Relaxed structures from a DFT study of Rh on Si's site at the 90° Shockley partial in Si (Fd-3m)

They can include metastable forms and reference structures, such as a clean host or a free molecule. Learned potentials proposed many of the starting structures, and made any amorphous part.

The defect in the dipole's cell (RhSi575, charge -1), relaxed in r2SCAN:
576
Lattice="18.8602 -18.9094 0.0129 21.0645 18.9094 -0.0214 0 0 15.3992" pbc="T T T"
Si 19.64 -16.149 0.014
Si 21.827 -15.345 0.018
Si 15.067 -13.002 0.012
Si 21.74 -12.986 0.014
Si 17.289 -12.205 0.015
Si 23.924 -12.152 0.013
Si 10.544 -9.877 0.016
Si 17.262 -9.84 0.013
Si 23.903 -9.809 0.011
Si 19.487 -9.052 0.014
Si 19.52 -6.693 0.016
Si 26.134 -6.677 0.002
Si 8.258 -5.887 0.01
Si 15.069 -5.899 0.008
Si 21.746 -5.899 0.014
Si 28.333 -5.877 0.003
Si 15.169 -3.532 0.009
Si 21.853 -3.545 0.019
Si 28.362 -3.51 -0.001
Si 3.678 -2.759 0.017
Si 17.443 -2.759 0.011
Si 24.079 -2.745 0.011
Si 17.742 -0.409 0.02
Si 24.378 -0.402 0.023
Si 1.079 0.396 0.021
Si 19.983 0.393 0.005
Si 26.989 2.617 -0.007
Si 20.263 2.743 0.014
Si 34.004 2.7 0.004
Si 7.339 2.792 0.002
Si 13.743 2.895 0.02
Si 29.298 3.399 0.039
Si 22.516 3.533 0.015
Si 36.215 3.542 -0.002
Si 15.954 3.602 0.012
Si 29.35 5.802 0.02
Si 16.016 5.938 0.011
Si 22.62 5.892 0.011
Si 31.597 6.628 -0.004
Si 18.227 6.707 0.006
Si 24.867 6.663 0.012
Si 24.894 9.032 0.005
Si 18.247 9.054 0.003
Si 13.848 9.826 0.021
Si 20.456 9.845 -0.001
Si 27.128 9.82 0.013
Si 13.821 12.158 0.045
Si 20.421 12.201 -0.008
Si 27.102 12.198 0
Si 22.63 12.99 -0.008
Si 22.535 15.35 -0.013
Si 30.593 -2.862 0.144
Si 3.346 -0.399 0.076
Si 7.628 0.428 0.071
Si 13.348 0.612 0.267
Si 31.089 -0.616 0.631
Si 11.134 0.617 1.259
Si 33.31 -0.597 1.637
Si 11.719 -3.426 1.809
Si 10.577 2.869 1.762
Si 16.32 -16.149 1.933
Si 18.521 -15.347 1.939
Si 18.422 -12.99 1.937
Si 25.024 -12.954 1.923
Si 13.891 -12.261 1.935
Si 20.629 -12.197 1.937
Si 13.891 -9.868 1.929
Si 20.599 -9.84 1.935
Si 27.187 -9.809 1.906
Si 16.131 -9.065 1.94
Si 29.401 -9.074 1.917
Si 9.428 -9.048 1.942
Si 22.806 -9.037 1.938
Si 16.166 -6.688 1.944
Si 22.836 -6.688 1.937
Si 29.393 -6.748 1.914
Si 9.434 -6.642 1.93
Si 18.413 -5.909 1.942
Si 25.05 -5.9 1.93
Si 11.685 -5.827 1.871
Si 4.833 -3.538 1.946
Si 18.518 -3.545 1.949
Si 25.137 -3.549 1.934
Si 33.743 -2.885 1.913
Si 20.767 -2.753 1.942
Si 14.057 -2.702 1.913
Si 27.536 -0.4 1.905
Si 23.263 0.394 1.922
Si 37.699 0.398 1.891
Si 23.61 2.737 1.941
Si 4.075 2.762 1.932
Si 16.968 2.752 1.942
Si 32.719 3.375 1.922
Si 19.195 3.542 1.941
Si 25.908 3.476 1.931
Si 6.226 3.612 1.905
Si 12.711 3.731 1.925
Si 32.715 5.791 1.917
Si 19.298 5.897 1.933
Si 25.984 5.854 1.933
Si 12.734 6.039 1.931
Si 14.951 6.736 1.936
Si 21.523 6.691 1.933
Si 8.342 6.776 1.863
Si 28.265 9.019 1.937
Si 14.953 9.064 1.941
Si 21.556 9.051 1.927
Si 17.153 9.846 1.927
Si 23.782 9.838 1.927
Si 17.115 12.189 1.918
Si 23.755 12.204 1.921
Si 19.308 12.986 1.916
Si 25.978 13.005 1.924
Si 19.208 15.337 1.903
Si 21.395 16.139 1.908
Si 21.074 18.499 1.912
Si 31.594 -6.01 2.01
Si 27.35 -2.763 1.959
Si 7.056 -2.707 1.956
Si 14.529 -0.373 2.014
Si 21.012 -0.399 1.95
Si 4.477 0.414 1.997
Si 16.748 0.398 1.969
Si 30.367 2.63 2.02
Si 28.246 6.618 1.958
Si 31.575 -3.688 2.07
Si 6.79 -0.34 2.106
Si 29.757 0.329 2.294
Si 11.235 -0.341 3.468
Si 34.259 0.335 3.643
Si 9.466 3.687 3.697
Si 26.089 -9.065 3.841
Si 12.774 -9.035 3.847
Si 12.792 -6.635 3.826
Si 28.307 -6.036 3.848
Si 10.659 -2.649 3.757
Si 36.568 -0.418 3.766
Si 1.097 0.402 3.835
Si 26.5 0.367 3.824
Si 33.983 2.699 3.816
Si 13.685 2.784 3.833
Si 36.207 3.529 3.828
Si 9.448 6.013 3.765
Si 11.64 6.781 3.849
Si 18.238 9.034 3.849
Si 11.635 9.103 3.85
Si 24.909 9.054 3.85
Si 20.413 12.19 3.843
Si 27.145 12.248 3.845
Si 22.621 12.978 3.845
Si 22.519 15.337 3.834
Si 18.109 16.144 3.827
Si 19.645 -16.148 3.864
Si 21.83 -15.342 3.868
Si 15.063 -13.014 3.854
Si 21.734 -12.991 3.862
Si 17.286 -12.215 3.86
Si 23.925 -12.192 3.859
Si 10.546 -9.876 3.862
Si 17.263 -9.85 3.86
Si 23.89 -9.849 3.858
Si 19.487 -9.06 3.861
Si 19.522 -6.7 3.862
Si 26.092 -6.738 3.852
Si 15.053 -5.872 3.867
Si 21.746 -5.904 3.862
Si 8.321 -5.807 3.864
Si 28.324 -3.73 3.852
Si 34.817 -3.608 3.861
Si 15.127 -3.494 3.876
Si 21.848 -3.549 3.863
Si 8.31 -3.39 3.855
Si 3.654 -2.769 3.86
Si 24.074 -2.758 3.86
Si 17.42 -2.745 3.876
Si 3.33 -0.408 3.865
Si 17.708 -0.394 3.94
Si 24.281 -0.403 3.859
Si 13.433 0.426 3.909
Si 19.971 0.397 3.902
Si 20.267 2.747 3.869
Si 26.975 2.693 3.897
Si 7.293 2.895 3.857
Si 15.905 3.549 3.863
Si 22.519 3.541 3.863
Si 29.352 5.813 3.913
Si 15.995 5.9 3.86
Si 22.626 5.903 3.859
Si 31.604 6.628 3.851
Si 18.211 6.683 3.857
Si 24.874 6.679 3.853
Si 13.857 9.813 3.872
Si 20.447 9.833 3.853
Si 27.149 9.855 3.854
Si 13.842 12.135 3.896
Si 16.019 12.958 3.851
Si 30.461 -2.876 4.002
Si 29.316 3.413 3.972
Si 7.701 0.604 4.123
Si 29.896 -0.625 4.495
Si 9.905 0.609 5.127
Si 27.698 -0.618 5.543
Si 10.443 2.854 5.63
Si 11.71 -3.436 5.743
Si 33.428 -0.429 5.675
Si 37.697 0.393 5.69
Si 8.355 6.751 5.716
Si 21.102 18.507 5.734
Si 16.298 -16.157 5.778
Si 18.506 -15.358 5.788
Si 18.413 -12.999 5.788
Si 25.022 -12.943 5.798
Si 13.939 -12.21 5.78
Si 20.621 -12.207 5.789
Si 20.588 -9.851 5.789
Si 13.915 -9.833 5.77
Si 27.194 -9.825 5.761
Si 9.428 -9.051 5.788
Si 22.796 -9.057 5.783
Si 29.4 -9.063 5.791
Si 16.15 -9.049 5.783
Si 16.182 -6.681 5.782
Si 22.819 -6.711 5.787
Si 29.398 -6.743 5.794
Si 9.433 -6.649 5.786
Si 31.605 -6.008 5.828
Si 18.426 -5.905 5.787
Si 25.03 -5.94 5.78
Si 11.681 -5.834 5.765
Si 4.816 -3.555 5.778
Si 25.091 -3.605 5.787
Si 18.534 -3.547 5.789
Si 27.303 -2.9 5.765
Si 20.784 -2.751 5.793
Si 33.705 -2.795 5.764
Si 7.025 -2.71 5.77
Si 14.018 -2.696 5.825
Si 21.059 -0.401 5.811
Si 4.313 0.406 5.819
Si 23.295 0.4 5.805
Si 16.955 2.748 5.795
Si 23.599 2.75 5.796
Si 4.076 2.772 5.782
Si 19.191 3.536 5.793
Si 25.873 3.525 5.801
Si 32.857 3.502 5.777
Si 6.233 3.631 5.801
Si 12.656 3.589 5.757
Si 12.699 5.935 5.763
Si 19.296 5.895 5.786
Si 25.97 5.889 5.79
Si 32.783 5.876 5.77
Si 14.917 6.689 5.783
Si 21.525 6.684 5.787
Si 28.227 6.662 5.807
Si 14.939 9.026 5.791
Si 21.555 9.044 5.778
Si 28.257 9.046 5.786
Si 17.145 9.814 5.773
Si 23.783 9.823 5.78
Si 17.121 12.156 5.762
Si 23.75 12.191 5.77
Si 19.306 12.984 5.765
Si 25.97 12.989 5.769
Si 19.218 15.342 5.754
Si 21.405 16.143 5.76
Si 31.582 -3.686 5.868
Si 6.523 -0.375 5.882
Si 16.59 0.405 5.867
Si 30.633 2.674 5.874
Si 14.266 -0.334 5.958
Si 31.244 0.364 6.108
Si 9.811 -0.372 7.312
Si 10.406 -2.682 7.599
Si 36.726 -0.412 7.648
Si 26.779 0.32 7.553
Si 34.519 0.368 7.576
Si 9.462 3.679 7.59
Si 9.439 6.002 7.644
Si 19.637 -16.151 7.715
Si 21.825 -15.348 7.718
Si 15.072 -12.998 7.711
Si 21.737 -12.99 7.714
Si 17.293 -12.202 7.715
Si 23.922 -12.159 7.714
Si 10.55 -9.868 7.715
Si 17.264 -9.837 7.714
Si 23.899 -9.817 7.712
Si 12.786 -9.054 7.698
Si 19.489 -9.05 7.714
Si 26.106 -9.034 7.688
Si 12.816 -6.668 7.677
Si 19.523 -6.69 7.717
Si 26.129 -6.694 7.705
Si 8.258 -5.886 7.71
Si 15.072 -5.896 7.71
Si 21.751 -5.898 7.715
Si 28.343 -5.932 7.717
Si 28.389 -3.591 7.722
Si 34.814 -3.635 7.663
Si 8.183 -3.512 7.699
Si 15.172 -3.529 7.711
Si 21.861 -3.539 7.72
Si 3.678 -2.759 7.718
Si 17.448 -2.756 7.717
Si 24.098 -2.752 7.716
Si 17.754 -0.407 7.733
Si 24.461 -0.41 7.662
Si 1.075 0.394 7.726
Si 20.002 0.392 7.731
Si 20.268 2.743 7.722
Si 27.026 2.68 7.679
Si 34.017 2.703 7.703
Si 7.337 2.792 7.702
Si 13.741 2.897 7.72
Si 29.333 3.432 7.735
Si 22.52 3.533 7.728
Si 36.224 3.546 7.697
Si 15.952 3.604 7.714
Si 29.361 5.826 7.714
Si 16.014 5.939 7.712
Si 22.622 5.892 7.717
Si 31.609 6.641 7.695
Si 11.643 6.746 7.685
Si 18.225 6.709 7.709
Si 24.87 6.656 7.729
Si 24.895 9.029 7.714
Si 11.639 9.069 7.692
Si 18.246 9.056 7.704
Si 13.852 9.813 7.715
Si 20.455 9.846 7.701
Si 27.128 9.822 7.715
Si 13.832 12.141 7.736
Si 20.42 12.202 7.694
Si 27.102 12.199 7.701
Si 16.022 12.938 7.677
Si 22.63 12.991 7.695
Si 22.535 15.35 7.689
Si 18.109 16.132 7.675
Si 30.606 -2.869 7.825
Si 3.343 -0.4 7.779
Si 7.626 0.428 7.771
Si 13.344 0.614 7.97
Si 31.158 -0.619 8.272
Si 11.131 0.618 8.959
Si 33.335 -0.614 9.327
Si 11.719 -3.425 9.508
Si 10.575 2.87 9.463
Si 16.319 -16.149 9.637
Si 18.52 -15.346 9.641
Si 18.422 -12.989 9.638
Si 25.023 -12.955 9.625
Si 13.898 -12.255 9.635
Si 20.629 -12.196 9.638
Si 13.896 -9.862 9.63
Si 20.601 -9.839 9.636
Si 27.185 -9.811 9.612
Si 16.135 -9.061 9.641
Si 29.4 -9.081 9.629
Si 9.43 -9.047 9.642
Si 22.809 -9.035 9.638
Si 29.393 -6.759 9.639
Si 16.172 -6.684 9.645
Si 22.843 -6.684 9.638
Si 9.434 -6.641 9.63
Si 18.421 -5.904 9.645
Si 25.058 -5.894 9.631
Si 11.686 -5.826 9.571
Si 4.832 -3.538 9.647
Si 25.163 -3.541 9.643
Si 33.757 -2.901 9.603
Si 27.387 -2.77 9.648
Si 14.057 -2.701 9.613
Si 20.785 -2.75 9.647
Si 27.634 -0.409 9.59
Si 23.393 0.373 9.63
Si 37.696 0.398 9.609
Si 23.639 2.725 9.641
Si 4.074 2.761 9.633
Si 16.967 2.754 9.643
Si 32.735 3.388 9.619
Si 19.195 3.543 9.644
Si 6.224 3.611 9.606
Si 12.709 3.732 9.626
Si 26 5.827 9.644
Si 32.724 5.801 9.616
Si 19.298 5.898 9.635
Si 12.732 6.04 9.633
Si 14.949 6.738 9.637
Si 21.524 6.691 9.637
Si 8.34 6.775 9.565
Si 28.266 9.019 9.637
Si 14.952 9.065 9.643
Si 21.555 9.051 9.629
Si 17.151 9.847 9.628
Si 23.782 9.838 9.631
Si 17.115 12.19 9.62
Si 23.755 12.204 9.623
Si 19.307 12.987 9.619
Si 25.978 13.004 9.626
Si 19.207 15.338 9.607
Si 21.393 16.141 9.612
Si 21.072 18.5 9.623
Si 31.601 -6.037 9.693
Si 31.598 -3.724 9.739
Si 18.53 -3.54 9.651
Si 7.055 -2.708 9.656
Si 14.528 -0.372 9.714
Si 21.095 -0.402 9.65
Si 4.475 0.413 9.699
Si 16.747 0.4 9.672
Si 30.391 2.653 9.71
Si 25.941 3.435 9.659
Si 28.253 6.618 9.66
Si 6.789 -0.34 9.807
Si 29.858 0.344 9.906
Si 11.232 -0.342 11.166
Si 34.215 0.324 11.363
Si 9.466 3.687 11.398
Si 26.089 -9.053 11.544
Si 12.776 -9.034 11.546
Si 12.793 -6.633 11.526
Si 10.658 -2.65 11.456
Si 36.541 -0.419 11.478
Si 1.097 0.403 11.542
Si 33.974 2.694 11.522
Si 13.684 2.784 11.531
Si 36.2 3.525 11.531
Si 9.448 6.012 11.467
Si 18.236 9.037 11.55
Si 24.913 9.044 11.549
Si 20.411 12.191 11.544
Si 27.145 12.245 11.546
Si 22.619 12.98 11.545
Si 22.516 15.338 11.537
Si 18.102 16.145 11.53
Si 19.645 -16.146 11.566
Si 21.831 -15.34 11.57
Si 15.061 -13.016 11.556
Si 21.735 -12.988 11.563
Si 17.285 -12.216 11.561
Si 23.926 -12.187 11.56
Si 10.548 -9.875 11.562
Si 17.265 -9.85 11.561
Si 23.893 -9.842 11.56
Si 19.49 -9.058 11.561
Si 19.53 -6.698 11.563
Si 26.096 -6.723 11.559
Si 28.297 -5.993 11.557
Si 15.055 -5.87 11.567
Si 21.755 -5.898 11.564
Si 8.321 -5.808 11.564
Si 28.33 -3.675 11.586
Si 34.811 -3.611 11.565
Si 15.129 -3.493 11.574
Si 21.869 -3.545 11.566
Si 8.309 -3.392 11.554
Si 30.506 -2.904 11.648
Si 3.652 -2.769 11.562
Si 24.098 -2.753 11.572
Si 17.424 -2.744 11.574
Si 3.33 -0.407 11.568
Si 17.727 -0.395 11.629
Si 24.425 -0.417 11.592
Si 13.429 0.426 11.606
Si 20.001 0.391 11.585
Si 27.03 2.62 11.631
Si 20.277 2.743 11.564
Si 7.293 2.894 11.558
Si 22.532 3.528 11.56
Si 15.902 3.552 11.563
Si 29.362 5.812 11.611
Si 15.992 5.904 11.561
Si 22.632 5.893 11.555
Si 31.609 6.631 11.551
Si 18.208 6.686 11.557
Si 24.882 6.664 11.554
Si 11.64 6.78 11.554
Si 11.634 9.101 11.559
Si 13.855 9.817 11.575
Si 20.445 9.834 11.553
Si 27.15 9.851 11.555
Si 13.837 12.138 11.6
Si 16.015 12.956 11.554
Si 26.732 0.221 11.658
Si 29.33 3.416 11.671
Si 7.702 0.604 11.823
Si 29.893 -0.682 12.026
Si 9.905 0.609 12.827
Si 10.443 2.853 13.33
Si 11.709 -3.437 13.441
Si 27.368 -2.612 13.449
Rh 28.007 -0.418 13.425
Si 33.334 -0.445 13.386
Si 37.683 0.391 13.394
Si 8.355 6.755 13.416
Si 21.093 18.508 13.437
Si 16.296 -16.157 13.48
Si 18.505 -15.356 13.489
Si 18.415 -12.994 13.489
Si 25.022 -12.94 13.497
Si 13.932 -12.216 13.481
Si 20.626 -12.198 13.489
Si 13.912 -9.838 13.47
Si 20.6 -9.838 13.489
Si 27.193 -9.82 13.462
Si 9.427 -9.055 13.488
Si 16.148 -9.051 13.482
Si 22.81 -9.031 13.484
Si 29.395 -9.05 13.493
Si 9.432 -6.652 13.485
Si 16.181 -6.683 13.481
Si 22.848 -6.675 13.49
Si 29.385 -6.725 13.494
Si 31.594 -5.998 13.532
Si 18.426 -5.906 13.485
Si 25.065 -5.872 13.483
Si 11.679 -5.835 13.464
Si 4.817 -3.555 13.478
Si 18.536 -3.547 13.486
Si 25.184 -3.514 13.498
Si 20.786 -2.752 13.487
Si 33.69 -2.797 13.467
Si 7.025 -2.711 13.47
Si 14.018 -2.697 13.522
Si 21.076 -0.403 13.497
Si 4.316 0.407 13.518
Si 23.321 0.384 13.492
Si 16.956 2.747 13.489
Si 23.609 2.734 13.492
Si 4.078 2.773 13.481
Si 19.192 3.534 13.484
Si 25.889 3.493 13.5
Si 32.839 3.491 13.481
Si 6.234 3.633 13.501
Si 12.657 3.586 13.457
Si 12.701 5.932 13.463
Si 19.297 5.894 13.481
Si 25.977 5.864 13.488
Si 32.775 5.867 13.472
Si 28.228 6.65 13.507
Si 14.915 6.694 13.486
Si 21.526 6.681 13.479
Si 14.935 9.034 13.496
Si 21.556 9.042 13.474
Si 28.257 9.037 13.486
Si 17.143 9.816 13.475
Si 23.783 9.824 13.474
Si 17.117 12.158 13.466
Si 23.751 12.191 13.466
Si 19.303 12.985 13.466
Si 25.971 12.988 13.469
Si 19.211 15.343 13.457
Si 21.399 16.144 13.461
Si 31.564 -3.678 13.569
Si 6.525 -0.375 13.582
Si 16.591 0.404 13.552
Si 30.612 2.659 13.579
Si 14.266 -0.335 13.651
Si 31.092 0.322 13.814
Si 9.813 -0.373 15.012
Si 26.663 0.236 15.246
Si 10.407 -2.682 15.298
Si 36.694 -0.415 15.343
Si 34.473 0.363 15.262
Si 9.463 3.679 15.289
Si 9.44 6.002 15.342
Si 12.78 -9.059 15.397
Si 26.109 -9.02 15.386
Si 12.813 -6.672 15.376
Si 34.799 -3.63 15.37
Si 8.184 -3.513 15.398
Si 11.644 6.747 15.383
Si 11.639 9.07 15.386
Si 16.015 12.943 15.38
Si 18.097 16.132 15.377
